Relaxed point defects in Cd4Al6O13 (R-3)

Each is one defect in a periodic cell, named by the atoms that it adds and removes. Nearby atoms may have rearranged, and its site needn't be the most stable one. Unless it was free, the lattice is the bulk crystal's, which may come from another functional.

One O vacancy (Al24Cd16O51, charge +2), loosely relaxed in r2SCAN:
91
Lattice="7.1072 -4.1033 6.3368 -7.1072 -4.1033 6.3368 0 -8.2067 -6.3368" pbc="T T T"
Al -1.767 -10.607 -2.362
Al 2.961 -8.537 -2.362
Al -1.192 -5.48 -2.362
O -0.029 -10.69 -1.949
O 2.168 -6.989 -1.949
O -2.132 -6.944 -1.948
Cd 0 -8.21 -1.151
O 2.223 -9.566 -1.129
O -2.29 -9.456 -1.127
O 0.067 -5.602 -1.128
Al 1.262 -11.046 -0.78
Al -3.087 -7.881 -0.779
Al 1.828 -5.696 -0.779
O 4.883 -11.162 0.384
O -4.987 -10.951 0.386
O 0.116 -2.519 0.387
Al -4.142 -12.472 0.769
O 0.612 -10.908 0.819
Al 5.768 -9.662 0.768
O -2.645 -7.386 0.82
O 2.036 -6.327 0.82
Al -1.624 -2.491 0.769
O -2.427 -12.215 0.866
Cd -1.457 -10.169 0.852
Cd 2.425 -8.489 0.852
O 4.682 -8.309 0.866
Cd -0.968 -5.967 0.853
O -2.257 -4.106 0.869
O 0.001 -8.205 1.053
O 2.411 -12.314 2.339
O -4.76 -8.24 2.343
O 2.353 -4.068 2.344
O -4.81 -12.936 2.354
Cd 4.53 -11.958 2.42
Al 1.323 -10.961 2.414
Cd -5.51 -10.254 2.421
O 6.503 -10.008 2.353
Al -3.044 -7.977 2.415
Al 1.723 -5.686 2.416
Cd 0.984 -2.412 2.42
O -1.694 -1.68 2.353
O -2.343 -9.566 2.809
O 2.348 -9.56 2.808
O -0.003 -5.498 2.809
Cd 0 -8.21 3.271
O -0.009 -10.831 3.578
O -2.265 -6.89 3.579
O 2.277 -6.905 3.579
Cd -1.034 -14.203 3.851
O -2.428 -12.43 3.874
Al -1.756 -10.816 3.932
Al 3.137 -8.427 3.933
O 4.87 -8.203 3.875
Cd 5.708 -6.108 3.85
Al -1.378 -5.383 3.933
Cd -4.674 -4.314 3.851
O -2.44 -3.995 3.877
O 2.011 -14.471 3.961
O -6.43 -6.816 3.962
O 4.423 -3.339 3.961
Al 1.663 -13.803 5.531
O 2.298 -12.185 5.528
O -2.059 -10.197 5.531
O 2.751 -8.999 5.532
O -4.594 -8.206 5.531
Al -5.679 -6.848 5.532
O -0.69 -5.431 5.532
O 2.299 -4.229 5.531
Al 4.018 -3.974 5.531
Cd 0.98 -10.352 5.565
O 0 -8.209 5.556
Cd -2.346 -7.986 5.565
Cd 1.367 -6.287 5.565
O -0.089 -13.823 5.853
O 4.909 -5.482 5.853
O -4.827 -5.317 5.856
Al -1.804 -10.782 7.147
Al 3.128 -8.485 7.148
Al -1.325 -5.36 7.147
O -0.056 -10.881 7.519
O 2.339 -6.921 7.519
O -2.282 -6.827 7.52
Cd 0.001 -8.208 7.835
O -2.28 -9.491 8.264
O 2.247 -9.542 8.265
O 0.031 -5.591 8.265
Al 1.282 -10.98 8.664
Al -3.04 -7.935 8.663
Al 1.76 -5.711 8.663
O 0.002 -8.206 10.049
Cd -0.002 -8.207 12.24

One O vacancy (Al24Cd16O51, charge +1, atomic moments summing to 0.6 μB), loosely relaxed in r2SCAN:
91
Lattice="7.1072 -4.1033 6.3368 -7.1072 -4.1033 6.3368 0 -8.2067 -6.3368" pbc="T T T"
Al -1.777 -10.629 -2.357
Al 2.985 -8.536 -2.358
Al -1.207 -5.459 -2.357
O -0.044 -10.755 -1.941
O 2.234 -6.97 -1.941
O -2.182 -6.897 -1.94
Cd 0.001 -8.208 -1.216
O 2.254 -9.597 -1.149
O -2.332 -9.467 -1.148
O 0.077 -5.56 -1.148
Al 1.267 -11.052 -0.787
Al -3.095 -7.883 -0.787
Al 1.831 -5.689 -0.787
O 4.844 -11.14 0.38
O -4.952 -10.931 0.382
O 0.117 -2.555 0.381
Al -4.12 -12.458 0.764
O 0.634 -10.904 0.819
Cd -1.438 -10.147 0.829
Al 5.743 -9.65 0.764
Cd 2.398 -8.484 0.829
O -2.653 -7.408 0.82
O 2.019 -6.311 0.819
Cd -0.96 -5.993 0.829
Al -1.622 -2.516 0.765
O -2.403 -12.202 0.865
O 4.66 -8.293 0.865
O -2.257 -4.132 0.867
O 0 -8.207 1.035
O 2.438 -12.313 2.338
O -4.772 -8.266 2.341
O 2.338 -4.047 2.34
O -4.763 -12.932 2.352
Cd 4.583 -11.974 2.425
Al 1.349 -10.958 2.413
Cd -5.551 -10.293 2.425
O 6.474 -9.969 2.353
Al -3.055 -8.001 2.414
Al 1.708 -5.667 2.414
Cd 0.972 -2.359 2.425
O -1.712 -1.722 2.353
O -2.333 -9.58 2.803
O 2.355 -9.544 2.803
O -0.02 -5.502 2.803
Cd 0 -8.209 3.26
O 0.009 -10.835 3.571
O -2.278 -6.903 3.572
O 2.273 -6.888 3.571
Cd -1.019 -14.228 3.868
O -2.4 -12.442 3.884
Al -1.739 -10.824 3.927
Al 3.136 -8.408 3.927
O 4.867 -8.17 3.884
Cd 5.723 -6.081 3.869
Al -1.395 -5.394 3.928
Cd -4.703 -4.315 3.868
O -2.466 -4.013 3.886
O 1.987 -14.461 3.964
O -6.409 -6.802 3.966
O 4.424 -3.364 3.966
Al 1.656 -13.793 5.539
O 2.287 -12.171 5.526
O -2.025 -10.197 5.529
O 2.736 -8.971 5.529
O -4.575 -8.206 5.527
Al -5.664 -6.849 5.54
O -0.707 -5.458 5.529
O 2.289 -4.246 5.527
Al 4.009 -3.985 5.54
Cd 0.974 -10.345 5.567
O 0.001 -8.209 5.558
Cd -2.336 -7.984 5.567
Cd 1.363 -6.297 5.566
O -0.093 -13.78 5.87
O 4.869 -5.508 5.87
O -4.782 -5.339 5.871
Al -1.804 -10.778 7.151
Al 3.127 -8.488 7.151
Al -1.321 -5.361 7.151
O -0.057 -10.874 7.531
O 2.335 -6.927 7.531
O -2.277 -6.827 7.532
Cd 0.001 -8.209 7.846
O 2.255 -9.554 8.265
O -2.292 -9.491 8.265
O 0.037 -5.58 8.265
Al 1.288 -10.991 8.666
Al -3.052 -7.933 8.665
Al 1.765 -5.702 8.664
O 0.001 -8.207 10.071
Cd -0.002 -8.208 12.302

One Cd vacancy (Al24Cd15O52, charge -2), loosely relaxed in r2SCAN:
91
Lattice="7.1072 -4.1033 6.3368 -7.1072 -4.1033 6.3368 0 -8.2067 -6.3368" pbc="T T T"
O -0.028 -8.209 -4.031
Al -1.845 -10.757 -2.304
Al 3.092 -8.5 -2.307
Al -1.326 -5.356 -2.303
O -0.097 -10.827 -1.903
O 2.277 -6.953 -1.905
O -2.26 -6.834 -1.904
Cd -0.02 -8.207 -1.836
O 2.306 -9.651 -1.233
O -2.455 -9.508 -1.227
O 0.061 -5.448 -1.226
Al 1.268 -11.032 -0.783
Al -3.119 -7.913 -0.78
Al 1.773 -5.671 -0.778
Cd 7.081 -12.311 0.025
O -0.03 -8.204 0.243
O 4.757 -11.081 0.4
O -4.91 -10.91 0.398
O 0.075 -2.625 0.4
Al -4.017 -12.408 0.786
O -2.293 -12.133 0.801
Cd -1.333 -9.982 0.772
Al 5.61 -9.56 0.789
Cd 2.163 -8.443 0.776
O 4.508 -8.206 0.802
Cd -0.912 -6.185 0.772
O -2.295 -4.278 0.8
Al -1.669 -2.648 0.789
O 0.74 -10.809 0.867
O -2.669 -7.554 0.869
O 1.857 -6.241 0.87
O -4.474 -12.958 2.385
O 2.512 -12.281 2.394
Cd 4.729 -12.083 2.428
Cd -5.761 -10.384 2.425
O 6.317 -9.678 2.387
O -4.822 -8.365 2.397
O 2.235 -3.97 2.399
Cd 0.956 -2.151 2.426
O -1.926 -1.979 2.386
Al 1.435 -10.897 2.475
Al -3.085 -8.124 2.474
Al 1.574 -5.596 2.475
O -2.325 -9.689 2.763
O 2.408 -9.457 2.763
O -0.161 -5.468 2.761
O 0.107 -10.944 3.626
O -2.459 -6.955 3.628
O 2.276 -6.72 3.63
Al -1.626 -10.816 3.917
Al 3.033 -8.285 3.916
Al -1.485 -5.515 3.917
O 1.869 -14.432 4.003
Cd -1.006 -14.261 3.961
O -2.287 -12.441 3.994
O 4.771 -8.048 3.992
O -6.367 -6.734 4.003
Cd 5.709 -6.029 3.961
Cd -4.781 -4.327 3.961
O -2.564 -4.131 3.995
O 4.419 -3.45 4.005
O -1.907 -10.172 5.523
O 2.617 -8.854 5.522
O -0.784 -5.589 5.522
Al 1.619 -13.761 5.6
O 2.244 -12.131 5.588
Cd 0.858 -10.225 5.614
O -4.56 -8.208 5.59
Cd -2.219 -7.964 5.617
Al -5.661 -6.852 5.6
Cd 1.279 -6.428 5.616
O 2.242 -4.275 5.591
Al 3.966 -4.004 5.603
O -0.125 -13.788 5.99
O 4.86 -5.501 5.989
O -4.812 -5.328 5.989
O -0.028 -8.205 6.144
Al -1.827 -10.743 7.172
Al 3.069 -8.497 7.171
Al -1.323 -5.379 7.17
O -0.112 -10.957 7.617
O 2.399 -6.905 7.618
O -2.367 -6.753 7.619
Cd -0.026 -8.208 8.221
O 2.209 -9.577 8.293
O -2.329 -9.454 8.292
O 0.043 -5.583 8.292
Al 1.276 -11.056 8.693
Al -3.145 -7.908 8.695
Al 1.791 -5.653 8.693
O -0.026 -8.205 10.417

One Al vacancy (Al23Cd16O52, charge -3), relaxed in r2SCAN:
91
Lattice="7.1072 -4.1033 6.3368 -7.1072 -4.1033 6.3368 0 -8.2067 -6.3368" pbc="T T T"
O 0.134 -8.228 -3.539
Al -1.825 -10.71 -2.362
Al -1.288 -5.343 -2.379
Al 3.122 -8.699 -2.291
O 2.4 -7.06 -2.016
O -2.324 -6.738 -1.961
O -0.111 -10.89 -1.903
Cd 0.02 -8.24 -1.407
O -2.31 -9.379 -1.298
O 0.074 -5.693 -1.276
O 2.205 -9.608 -1.09
Al -3.146 -7.846 -0.873
Al 1.831 -5.805 -0.895
Al 1.244 -11.08 -0.792
O 4.675 -11.024 0.419
O 0.003 -2.904 0.374
O -4.725 -10.513 0.496
Cd -4.012 -12.521 0.713
Cd -1.397 -10.005 0.748
Al 5.627 -9.555 0.7
Cd -0.99 -6.041 0.742
Al -1.708 -2.646 0.686
Cd 2.309 -8.501 0.839
O -0.042 -8.177 0.846
O 4.527 -8.191 0.821
O -2.72 -7.499 0.79
O 1.935 -6.302 0.774
O -2.341 -4.281 0.835
O 0.748 -10.851 0.852
O -2.001 -11.997 1.167
O 6.324 -9.687 2.307
O 2.162 -3.975 2.345
Cd 0.776 -2.113 2.318
O -1.874 -1.96 2.307
O 2.597 -12.312 2.389
Cd 4.973 -12.041 2.386
Al 1.437 -10.998 2.443
Cd -5.791 -10.447 2.368
O -4.887 -8.31 2.399
Al -3.174 -8.03 2.404
Al 1.664 -5.621 2.372
O -4.201 -13.779 2.591
O -2.253 -9.506 2.815
O 2.278 -9.475 2.846
O -0.1 -5.639 2.784
Cd -0.109 -8.205 3.173
O 0.035 -10.838 3.539
O 2.223 -6.836 3.543
O -2.367 -6.917 3.556
Cd 5.595 -5.803 3.811
Cd -0.853 -14.396 3.932
Al -1.725 -10.861 3.869
O -6.689 -6.942 3.907
Al -1.461 -5.43 3.941
Cd -4.957 -4.335 3.901
O 1.913 -14.434 4.037
O -2.268 -12.516 4.043
Al 3.077 -8.343 3.956
O 4.787 -8.045 3.981
O -2.573 -4.073 3.986
O 4.414 -3.384 4.016
O 2.231 -12.064 5.426
O -4.683 -8.292 5.405
O -2.01 -10.156 5.461
O 2.593 -8.865 5.549
O -0.089 -8.145 5.454
Al -5.87 -6.984 5.455
O -0.714 -5.439 5.526
O 2.275 -4.27 5.532
Al 1.599 -13.694 5.605
Cd 0.871 -10.297 5.553
Cd -2.5 -7.955 5.589
Cd 1.37 -6.321 5.597
O -4.896 -5.576 5.64
Al 4.008 -3.984 5.616
O -0.142 -13.624 5.896
O 4.754 -5.559 5.9
Al -1.921 -10.68 7.125
Al 3.039 -8.545 7.202
Al -1.182 -5.257 7.198
O -0.156 -10.832 7.483
O -2.232 -6.701 7.501
O 2.384 -6.941 7.584
Cd -0.264 -8.197 7.676
O -2.431 -9.337 8.145
O 2.221 -9.662 8.274
O 0.166 -5.536 8.269
Al 1.151 -11.04 8.663
Al -3.375 -7.332 8.743
Al 1.867 -5.691 8.712
O -0.03 -8.214 9.767

One interstitial O atom (Al24Cd16O53, charge -2), loosely relaxed in r2SCAN:
93
Lattice="7.1072 -4.1033 6.3368 -7.1072 -4.1033 6.3368 0 -8.2067 -6.3368" pbc="T T T"
O -0.059 -8.23 -3.898
Al -1.889 -10.717 -2.341
Al 3.151 -8.626 -2.31
Al -1.23 -5.398 -2.343
O -2.172 -6.866 -1.953
O -0.152 -10.809 -1.896
O 2.364 -6.997 -1.873
Cd 0.049 -8.184 -1.588
O -2.418 -9.471 -1.203
O 2.128 -9.549 -1.172
O 0.131 -5.582 -1.199
Al 1.199 -11.02 -0.763
Al -3.095 -7.856 -0.819
Al 1.894 -5.703 -0.755
O 4.852 -11.114 0.275
O -4.883 -10.937 0.386
O 0.015 -2.573 0.366
Cd -1.401 -10.051 0.715
Al 5.682 -9.583 0.735
O 0.008 -8.161 0.732
Al -1.721 -2.595 0.748
Al -4.029 -12.454 0.765
O -2.309 -12.129 0.803
Cd 2.321 -8.413 0.826
O 4.6 -8.199 0.77
O -2.672 -7.412 0.818
Cd -0.838 -6.032 0.845
O -2.273 -4.257 0.821
O 0.63 -10.876 0.872
O 2.104 -6.215 0.913
O 2.188 -3.801 2.023
Cd 4.729 -12.044 2.325
O 6.416 -9.646 2.34
O -4.489 -12.916 2.378
O 2.506 -12.371 2.38
Al 1.45 -10.993 2.403
O -4.785 -8.377 2.381
Al -3.077 -8.02 2.41
Al 3.924 -3.767 2.44
Cd 0.916 -2.098 2.421
O -2.039 -1.961 2.352
Cd -5.702 -10.504 2.453
Al 1.913 -5.53 2.586
O 2.548 -9.655 2.701
O -2.196 -9.532 2.74
O 0.054 -5.458 2.862
Cd -0.063 -8.179 3.205
O 1.928 -7.199 3.521
O 0.112 -10.735 3.556
O -2.196 -6.959 3.556
O 3.467 -5.189 3.641
Cd 5.623 -6.067 3.836
Cd -0.943 -14.247 3.939
O -2.245 -12.396 3.91
Al -1.649 -10.779 3.875
Al 3.077 -8.505 3.929
Al -1.361 -5.411 3.944
Cd -4.858 -4.391 3.949
O 1.942 -14.514 3.983
O 4.787 -8.138 3.981
O -6.439 -6.788 3.999
O -2.552 -4.127 3.973
O 4.186 -2.819 3.962
Al 3.879 -4.093 5.212
O -4.56 -8.198 5.44
O 2.284 -12.174 5.514
O -1.931 -10.145 5.457
O 2.726 -9.086 5.543
Al 1.676 -13.812 5.573
Cd 0.916 -10.35 5.621
Al -5.702 -6.877 5.609
Cd 1.376 -6.328 5.563
O -0.715 -5.513 5.557
O 0.019 -8.201 5.687
Cd -2.319 -7.935 5.695
O 2.187 -4.222 5.678
O -0.058 -13.738 5.933
O 4.843 -5.463 5.939
O -4.805 -5.368 5.953
Cd 6.915 -4.14 6.309
Al -1.774 -10.714 7.09
Al 3.107 -8.607 7.176
Al -1.301 -5.347 7.188
O -0.062 -10.972 7.547
O 2.323 -7.034 7.557
O -2.335 -6.718 7.608
O -2.084 -9.252 8.038
Cd -0.051 -8.161 7.955
O 2.239 -9.647 8.326
O 0.087 -5.616 8.272
Al 1.253 -11.106 8.707
Al 1.829 -5.749 8.671
O -0.143 -8.214 10.295

One interstitial O atom (Al24Cd16O53, charge -1, atomic moments summing to 0.9 μB), loosely relaxed in r2SCAN:
93
Lattice="7.1072 -4.1033 6.3368 -7.1072 -4.1033 6.3368 0 -8.2067 -6.3368" pbc="T T T"
O -0.049 -8.197 -3.928
Al -1.88 -10.718 -2.341
Al 3.119 -8.536 -2.323
Al -1.26 -5.355 -2.328
O -0.138 -10.804 -1.915
O 2.334 -6.958 -1.896
O -2.18 -6.841 -1.931
Cd 0.013 -8.171 -1.599
O 2.177 -9.561 -1.216
O -2.397 -9.459 -1.209
O 0.108 -5.546 -1.199
Al 1.233 -11.024 -0.819
Al -3.102 -7.857 -0.811
Al 1.863 -5.676 -0.768
O 4.801 -11.071 0.357
O -4.862 -10.918 0.395
O 0.03 -2.589 0.371
Cd -1.372 -10.096 0.701
O -0.001 -8.185 0.699
Al -4.019 -12.439 0.766
O -2.296 -12.153 0.802
O 0.689 -10.901 0.826
Al 5.676 -9.564 0.762
Cd 2.314 -8.432 0.794
O 4.582 -8.199 0.761
O -2.682 -7.412 0.823
Cd -0.883 -6.032 0.808
O -2.282 -4.242 0.8
Al -1.703 -2.591 0.76
O 2.054 -6.225 0.885
O 2.178 -3.813 2.114
O 2.525 -12.373 2.347
O -4.477 -12.928 2.372
Cd 4.742 -12.043 2.388
Al 1.465 -10.997 2.385
Cd -5.726 -10.453 2.436
O 6.397 -9.618 2.363
O -4.787 -8.373 2.388
Al -3.08 -8.036 2.406
Al 3.932 -3.797 2.43
Cd 0.911 -2.074 2.414
O -2.015 -1.951 2.357
Al 1.795 -5.562 2.525
O 2.553 -9.653 2.682
O -2.185 -9.545 2.73
O -0.011 -5.46 2.82
Cd -0.097 -8.206 3.116
O 0.115 -10.735 3.533
O 1.862 -7.212 3.5
O -2.204 -6.977 3.559
O 3.386 -5.268 3.572
Cd -0.931 -14.232 3.927
O -2.26 -12.402 3.926
Al -1.643 -10.786 3.88
Al 3.05 -8.496 3.911
Cd 5.684 -6.055 3.902
Al -1.385 -5.422 3.941
Cd -4.829 -4.379 3.938
O 1.942 -14.5 3.984
O 4.755 -8.087 3.974
O -6.426 -6.794 3.994
O -2.554 -4.122 3.982
O 4.306 -3.019 3.99
O 2.273 -12.168 5.512
O -1.932 -10.15 5.468
O 2.707 -9.06 5.529
O -4.555 -8.182 5.481
O -0.714 -5.531 5.545
O 2.246 -4.241 5.538
Al 3.988 -3.96 5.456
Al 1.676 -13.808 5.576
Cd 0.911 -10.337 5.618
Al -5.698 -6.863 5.604
Cd 1.354 -6.374 5.578
Cd -2.305 -7.941 5.675
O 0.004 -8.22 5.791
O -0.066 -13.796 5.954
O 4.89 -5.429 5.953
O -4.825 -5.343 5.96
Cd 7.019 -4.115 6.33
Al -1.775 -10.732 7.099
Al 3.097 -8.589 7.162
Al -1.293 -5.374 7.183
O -0.065 -10.979 7.545
O 2.351 -7.004 7.545
O -2.31 -6.766 7.615
Cd -0.058 -8.189 8.009
O -2.139 -9.34 8.14
O 2.232 -9.631 8.314
O 0.092 -5.605 8.277
Al 1.259 -11.097 8.697
Al 1.835 -5.745 8.669
O -0.099 -8.216 10.307

One interstitial Cd atom (Al24Cd17O52, charge +2), loosely relaxed in r2SCAN:
93
Lattice="7.1072 -4.1033 6.3368 -7.1072 -4.1033 6.3368 0 -8.2067 -6.3368" pbc="T T T"
O 0.002 -8.241 -3.978
Al -1.833 -10.702 -2.419
Al -1.306 -5.32 -2.344
O -0.084 -10.838 -2.005
O 2.28 -6.929 -1.997
Cd 0.044 -8.162 -1.778
O 2.234 -9.489 -1.265
O -2.319 -9.419 -1.308
O 0.009 -5.575 -1.216
Al -3.023 -7.855 -0.851
Al 1.235 -10.889 -0.829
Al 1.733 -5.738 -0.808
Cd -7.07 -12.166 0.147
O -0.169 -8.205 0.344
O -4.766 -11.011 0.372
O 4.992 -10.811 0.393
O -0.052 -2.565 0.386
Cd -1.488 -10.23 0.563
Cd 2.605 -8.401 0.617
Al -3.964 -12.569 0.724
O -2.239 -12.295 0.666
O 4.693 -7.988 0.707
Cd -1.03 -5.958 0.678
O -2.439 -4.169 0.696
Al -1.778 -2.54 0.748
O 0.618 -10.867 0.808
O -2.77 -7.3 0.794
O 1.883 -6.341 0.834
O -4.412 -13.079 2.324
O 2.499 -12.301 2.323
O -2.121 -1.888 2.317
Cd 4.781 -11.938 2.359
Al 1.394 -10.963 2.365
Cd -5.692 -10.408 2.361
O 6.446 -9.648 2.414
O -4.76 -8.386 2.423
Cd 0.021 -8.352 2.437
Al -3.076 -8.002 2.365
Al 1.636 -5.639 2.4
Cd 0.979 -2.171 2.367
O 2.273 -4.026 2.459
O -2.096 -9.482 2.588
O 2.251 -9.403 2.62
O -0.116 -5.707 2.708
O 0.102 -10.682 3.598
O -2.34 -6.979 3.624
O 2.104 -6.888 3.653
O 2.068 -14.587 3.92
Al -3.996 -12.567 3.928
O -2.274 -12.307 3.856
Al -1.686 -10.672 3.857
Al 3.041 -8.444 3.872
Al -1.388 -5.513 3.926
O 4.519 -3.192 3.925
Cd -0.938 -14.066 4.035
O 4.717 -8.048 4.009
O -6.511 -6.821 3.954
Cd 5.678 -5.999 3.974
Cd -4.674 -4.458 3.975
O -2.435 -4.134 3.968
O 4.715 -10.801 4.327
Cd 0.404 -7.69 5.275
O 2.391 -12.287 5.441
O -2.195 -10.021 5.378
Al 1.814 -13.917 5.517
O 2.389 -8.897 5.471
O -0.577 -5.774 5.501
O -4.798 -8.222 5.619
Cd -2.68 -7.911 5.625
Al -5.834 -6.841 5.565
Cd 2.525 -5.956 5.61
O 2.461 -3.888 5.58
Al 4.183 -3.622 5.569
Cd 0.968 -10.734 5.686
O 0.102 -13.704 5.933
O -4.76 -5.471 5.932
O 4.701 -5.368 5.941
O -0.33 -9.024 6.686
Al -1.655 -10.441 7.048
Al -1.165 -13.306 7.147
Al -1.211 -5.473 7.148
Al 2.966 -8.616 7.15
O -0.109 -11.395 7.53
O 2.23 -6.997 7.493
O -2.301 -6.828 7.513
O 2.143 -9.658 8.317
O -2.366 -9.468 8.4
O 0.077 -5.629 8.357
Cd 0.008 -8.097 8.53
Al 1.214 -11.177 8.689
Al -3.105 -7.865 8.7
Al 1.856 -5.707 8.678
O 0.006 -8.212 10.656

One interstitial Al atom (Al25Cd16O52, charge +3), loosely relaxed in r2SCAN:
93
Lattice="7.1072 -4.1033 6.3368 -7.1072 -4.1033 6.3368 0 -8.2067 -6.3368" pbc="T T T"
O -0.43 -7.479 -5.028
Cd 0.311 -9.058 -3.875
Al 2.95 -8.516 -2.411
Al -1.763 -10.644 -2.344
Al -1.11 -5.36 -2.268
O 2.133 -6.968 -2.084
O -2.098 -6.855 -2.047
O 1.999 -9.519 -1.274
O -1.957 -9.369 -1.155
O 0.093 -5.626 -0.968
Al 1.223 -11.108 -0.935
Al -2.988 -7.851 -0.87
Cd 0.172 -8.085 -0.837
Al 1.882 -5.765 -0.808
O -4.697 -10.835 0.325
O 4.421 -10.824 0.342
Al -4.09 -12.44 0.743
O 0.588 -10.894 0.67
Cd 2.854 -8.936 0.733
O 2.172 -6.695 0.656
O -2.758 -7.383 0.777
Al -1.685 -2.525 0.822
O -2.372 -12.29 0.886
Cd -1.523 -10.194 0.935
Al 5.947 -9.819 0.89
O 4.9 -8.347 0.925
Cd -1.062 -6.035 0.929
O -2.321 -4.123 0.92
O 0.189 -2.879 0.899
O -0.233 -8.228 1.237
O 4.392 -5.594 1.997
O 2.352 -12.379 2.22
Al 2.6 -6.016 2.173
O -4.675 -13.042 2.308
Cd 4.441 -11.859 2.332
Al 1.27 -11.016 2.315
Cd -5.523 -10.192 2.276
O 2.292 -4.235 2.311
O -4.803 -8.168 2.434
Al -3.085 -7.975 2.395
Al 0.624 -3.78 2.447
O -1.843 -1.703 2.395
O 6.693 -9.378 2.491
O 2.374 -9.67 2.779
O -0.163 -5.28 2.777
O -2.455 -9.586 2.858
Cd 0.147 -8.242 3.293
O -0.041 -10.862 3.508
O 2.337 -7.051 3.544
O -2.324 -6.871 3.563
O 1.999 -14.562 3.917
Cd -1.064 -14.151 3.896
Al -1.775 -10.81 3.947
Cd 5.666 -6.116 3.886
Cd -4.677 -4.388 3.922
O 0.101 -2.817 3.919
O -2.452 -12.422 3.954
Al 3.155 -8.596 3.986
Al -1.469 -5.399 3.984
O 4.374 -3.329 3.956
O 4.84 -8.157 4.105
O -2.494 -3.987 4.059
O -6.47 -6.839 4.209
O 2.406 -12.215 5.332
O 2.283 -4.267 5.4
Al 1.733 -13.806 5.473
O 0.037 -8.249 5.477
Cd -2.306 -8.023 5.477
Cd 1.395 -6.314 5.465
O -0.674 -5.492 5.527
Cd 0.947 -10.497 5.568
O -2.009 -10.205 5.573
O 2.705 -9.148 5.572
Al 3.992 -3.925 5.568
O -4.572 -8.268 5.726
O -0.011 -13.746 5.825
Al -5.689 -6.932 5.771
O 4.987 -5.403 5.953
O -4.951 -5.324 5.963
Al -1.303 -5.44 7.146
Al -1.779 -10.805 7.182
Al 3.082 -8.573 7.169
O -2.222 -6.96 7.484
O 2.258 -6.995 7.454
O -0.094 -10.587 7.683
Cd 0.106 -8.186 7.743
O 0.003 -5.632 8.3
O 2.261 -9.564 8.381
Al 1.738 -5.778 8.629
Al -3.077 -7.897 8.67
Al 1.212 -10.947 8.859
O -0.139 -8.306 9.919
Cd 0.034 -8.125 12.025

O in place of one Cd atom (Al24Cd15O53, charge -2), loosely relaxed in r2SCAN:
92
Lattice="7.1072 -4.1033 6.3368 -7.1072 -4.1033 6.3368 0 -8.2067 -6.3368" pbc="T T T"
Cd -0.049 -8.208 -6.272
O -0.033 -8.233 -3.97
Al -1.977 -10.763 -2.321
Al -1.296 -5.337 -2.288
O 2.297 -6.968 -1.867
O -2.255 -6.801 -1.886
Cd -0.051 -8.179 -1.781
O 1.757 -9.859 -1.599
O -2.451 -9.467 -1.221
O 0.078 -5.458 -1.202
O 3.06 -9.554 -0.883
Al 1.001 -11.319 -0.789
Al -3.119 -7.874 -0.762
Al 1.793 -5.663 -0.766
O -0.011 -8.201 0.307
O 4.874 -11.11 0.433
O -4.911 -10.897 0.412
O 0.043 -2.597 0.428
Al -4.013 -12.397 0.786
O -2.292 -12.113 0.775
Cd -1.364 -9.952 0.786
Al 5.661 -9.542 0.823
Cd -0.893 -6.16 0.806
O -2.291 -4.268 0.811
Al -1.708 -2.62 0.795
O 0.671 -10.885 0.86
Cd 2.158 -8.382 0.862
O 4.563 -8.192 0.868
O -2.666 -7.509 0.885
O 1.872 -6.211 0.884
O -4.439 -12.922 2.395
O 2.509 -12.281 2.371
O 6.382 -9.665 2.415
O -4.806 -8.352 2.436
O 2.243 -3.957 2.404
O -2.042 -1.957 2.381
Cd 4.724 -12.06 2.463
Al 1.436 -10.898 2.451
Cd -5.72 -10.403 2.454
Al -3.072 -8.068 2.5
Al 1.588 -5.582 2.492
Cd 0.948 -2.142 2.465
O -2.304 -9.626 2.778
O 2.443 -9.482 2.765
O -0.143 -5.465 2.787
O 0.15 -10.868 3.637
O 2.291 -6.744 3.611
O -2.422 -6.921 3.668
O -2.194 -12.371 3.875
Al -1.576 -10.745 3.913
Al 3.06 -8.302 3.92
O 1.91 -14.42 4.018
Cd -0.999 -14.24 3.991
Al -3.912 -12.547 4.014
O 4.792 -8.039 4.007
O -6.384 -6.723 4.026
Cd 5.69 -5.995 3.976
Al -1.464 -5.458 3.953
Cd -4.843 -4.349 3.977
O -2.653 -4.156 3.998
O 4.414 -3.417 4.011
O -0.278 -2.852 4.381
O -1.917 -10.167 5.533
O 2.626 -8.844 5.532
O -0.69 -5.472 5.547
Al 1.634 -13.747 5.61
O 2.252 -12.113 5.604
Cd 0.877 -10.22 5.64
O -4.571 -8.187 5.6
Cd -2.24 -7.96 5.629
Al -5.688 -6.842 5.631
Cd 1.303 -6.497 5.61
O 2.241 -4.319 5.597
Al 3.956 -3.943 5.621
O -0.105 -13.733 5.992
O 4.829 -5.479 5.986
O -4.844 -5.321 6.023
O -0.052 -8.198 6.136
Al -1.809 -10.721 7.188
Al 3.078 -8.51 7.193
Al -1.303 -5.348 7.189
O -0.097 -10.928 7.63
O 2.375 -6.931 7.633
O -2.358 -6.727 7.609
Cd -0.029 -8.186 8.222
O 2.218 -9.594 8.301
O -2.317 -9.422 8.296
O 0.05 -5.583 8.32
Al 1.274 -11.056 8.719
Al -3.139 -7.876 8.698
Al 1.802 -5.66 8.703
O -0.035 -8.18 10.428
